Relaxed surfaces of Zr3Ga (P42/n)

Miller indices refer to the conventional cell with roughly a = 11.2 Å, c = 5.5 Å. A slab's termination, or an adsorbate's site, needn't be the most stable one. Unless it was free, the lattice is the bulk crystal's, which may come from another functional.

A (110) slab (16 Ga and 48 Zr atoms, net moment 0.5 μB), relaxed in r2SCAN:
64
Lattice="5.4962 0 0 0 15.7773 0 0 0 29.1192" pbc="T T F"
Zr 4.197 3.655 7.762
Zr 2.852 6.544 7.786
Zr 1.299 11.543 7.762
Zr 2.644 14.432 7.786
Ga 0.128 5.989 7.911
Ga 5.368 13.877 7.911
Zr 0.14 0.869 8.096
Zr 5.356 8.758 8.096
Ga 2.913 1.311 8.512
Ga 2.584 9.2 8.512
Zr 1.497 3.788 9.212
Zr 4 11.676 9.212
Zr 1.332 7.111 10.337
Zr 4.165 15 10.337
Zr 4.183 5.419 10.403
Zr 1.313 13.308 10.403
Zr 4.362 2.48 10.739
Zr 1.134 10.368 10.739
Zr 1.424 0.773 10.868
Zr 4.072 8.662 10.868
Zr 1.518 4.145 12.129
Zr 3.979 12.033 12.129
Ga 2.911 6.627 12.637
Ga 2.585 14.516 12.637
Ga 0.205 1.926 13.258
Zr 0.116 7.005 13.259
Ga 5.292 9.815 13.258
Zr 5.381 14.894 13.259
Zr 2.907 1.338 13.655
Zr 4.14 4.242 13.745
Zr 2.589 9.227 13.655
Zr 1.357 12.131 13.745
Zr 1.357 3.646 15.374
Zr 4.14 11.535 15.374
Zr 2.589 6.551 15.464
Zr 2.907 14.439 15.464
Zr 5.381 0.883 15.861
Ga 5.292 5.962 15.861
Zr 0.116 8.772 15.861
Ga 0.205 13.851 15.861
Ga 2.585 1.262 16.482
Ga 2.911 9.15 16.482
Zr 3.979 3.744 16.99
Zr 1.518 11.633 16.99
Zr 4.072 7.116 18.251
Zr 1.424 15.004 18.251
Zr 1.134 5.409 18.38
Zr 4.362 13.298 18.38
Zr 1.313 2.469 18.716
Zr 4.183 10.358 18.716
Zr 4.165 0.777 18.782
Zr 1.332 8.666 18.782
Zr 4 4.101 19.907
Zr 1.497 11.99 19.907
Ga 2.584 6.577 20.607
Ga 2.913 14.466 20.607
Zr 5.356 7.019 21.023
Zr 0.14 14.908 21.023
Ga 5.368 1.9 21.209
Ga 0.128 9.789 21.209
Zr 2.644 1.345 21.333
Zr 2.852 9.234 21.333
Zr 1.299 4.234 21.357
Zr 4.197 12.123 21.357

A (110) slab with F added as an adsorbate (1 F, 32 Ga and 96 Zr atoms, net moment 1.6 μB), relaxed in r2SCAN with the first 64 atoms held:
129
Lattice="10.9924 0 0 0 15.7773 0 0 0 29.1192" pbc="T T F"
Zr 4.197 3.655 6.512
Zr 9.694 3.655 6.512
Zr 2.852 6.544 6.536
Zr 8.348 6.544 6.536
Zr 1.299 11.543 6.512
Zr 6.795 11.543 6.512
Zr 2.644 14.432 6.536
Zr 8.14 14.432 6.536
Ga 0.128 5.989 6.661
Ga 5.625 5.989 6.661
Ga 5.368 13.877 6.661
Ga 10.864 13.877 6.661
Zr 0.14 0.869 6.846
Zr 5.637 0.869 6.846
Zr 5.356 8.758 6.846
Zr 10.852 8.758 6.846
Ga 2.913 1.311 7.262
Ga 8.409 1.311 7.262
Ga 2.584 9.2 7.262
Ga 8.08 9.2 7.262
Zr 1.497 3.788 7.962
Zr 6.993 3.788 7.962
Zr 4 11.676 7.962
Zr 9.496 11.676 7.962
Zr 1.332 7.111 9.087
Zr 6.828 7.111 9.087
Zr 4.165 15 9.087
Zr 9.661 15 9.087
Zr 4.183 5.419 9.153
Zr 9.679 5.419 9.153
Zr 1.313 13.308 9.153
Zr 6.809 13.308 9.153
Zr 4.362 2.48 9.489
Zr 9.858 2.48 9.489
Zr 1.134 10.368 9.489
Zr 6.631 10.368 9.489
Zr 1.424 0.773 9.618
Zr 6.92 0.773 9.618
Zr 4.072 8.662 9.618
Zr 9.568 8.662 9.618
Zr 1.518 4.145 10.879
Zr 7.014 4.145 10.879
Zr 3.979 12.033 10.879
Zr 9.475 12.033 10.879
Ga 2.911 6.627 11.387
Ga 8.407 6.627 11.387
Ga 2.585 14.516 11.387
Ga 8.082 14.516 11.387
Ga 0.205 1.926 12.008
Ga 5.701 1.926 12.008
Zr 0.116 7.005 12.009
Zr 5.612 7.005 12.009
Ga 5.292 9.815 12.008
Ga 10.788 9.815 12.008
Zr 5.381 14.894 12.009
Zr 10.877 14.894 12.009
Zr 2.907 1.338 12.405
Zr 8.403 1.338 12.405
Zr 2.589 9.227 12.405
Zr 8.085 9.227 12.405
Zr 4.14 4.242 12.495
Zr 9.636 4.242 12.495
Zr 1.357 12.131 12.495
Zr 6.853 12.131 12.495
Zr 6.857 3.642 14.129
Zr 1.355 3.651 14.111
Zr 4.14 11.534 14.119
Zr 9.636 11.543 14.117
Zr 8.087 6.55 14.212
Zr 2.593 6.551 14.21
Zr 2.908 14.437 14.22
Zr 8.405 14.439 14.215
Zr 5.379 0.885 14.608
Zr 10.871 0.889 14.622
Ga 5.296 5.961 14.609
Ga 10.79 5.968 14.61
Zr 0.12 8.776 14.612
Zr 5.617 8.774 14.616
Ga 5.7 13.846 14.607
Ga 0.203 13.863 14.623
Ga 2.575 1.259 15.227
Ga 8.082 1.26 15.24
Ga 2.915 9.149 15.228
Ga 8.413 9.151 15.233
Zr 3.978 3.743 15.733
Zr 9.47 3.751 15.745
Zr 1.52 11.641 15.744
Zr 7.038 11.641 15.739
Zr 4.076 7.119 16.995
Zr 9.568 7.118 17.007
Zr 1.413 15 17.047
Zr 6.912 14.995 16.983
Zr 1.134 5.412 17.124
Zr 6.643 5.415 17.131
Zr 4.328 13.281 17.11
Zr 9.864 13.278 17.137
Zr 4.151 0.773 17.514
Zr 1.297 2.482 17.45
Zr 6.8 2.471 17.453
Zr 1.335 8.676 17.533
Zr 4.185 10.336 17.466
Zr 9.682 10.352 17.465
Zr 9.659 0.733 17.556
Zr 6.856 8.695 17.554
Zr 3.991 4.102 18.646
Zr 1.565 11.92 18.624
Zr 9.494 4.098 18.652
Zr 6.987 11.98 18.679
Ga 2.583 6.585 19.349
Ga 8.408 14.432 19.294
Ga 8.082 6.575 19.362
Ga 2.888 14.445 19.383
Zr 5.634 14.916 19.732
Zr 5.359 7.011 19.764
Zr 10.85 7.009 19.78
Ga 5.342 1.91 19.942
Ga 10.854 1.898 19.953
Ga 0.119 9.784 19.951
Ga 5.629 9.78 19.973
Zr 0.131 14.898 19.997
Zr 2.614 1.325 20.05
Zr 8.118 1.322 20.057
Zr 1.295 4.244 20.101
Zr 6.792 4.226 20.104
Zr 2.842 9.236 20.103
Zr 8.355 9.223 20.143
Zr 4.202 12.109 20.098
Zr 9.786 12.152 20.237
F 10.616 13.59 21.595
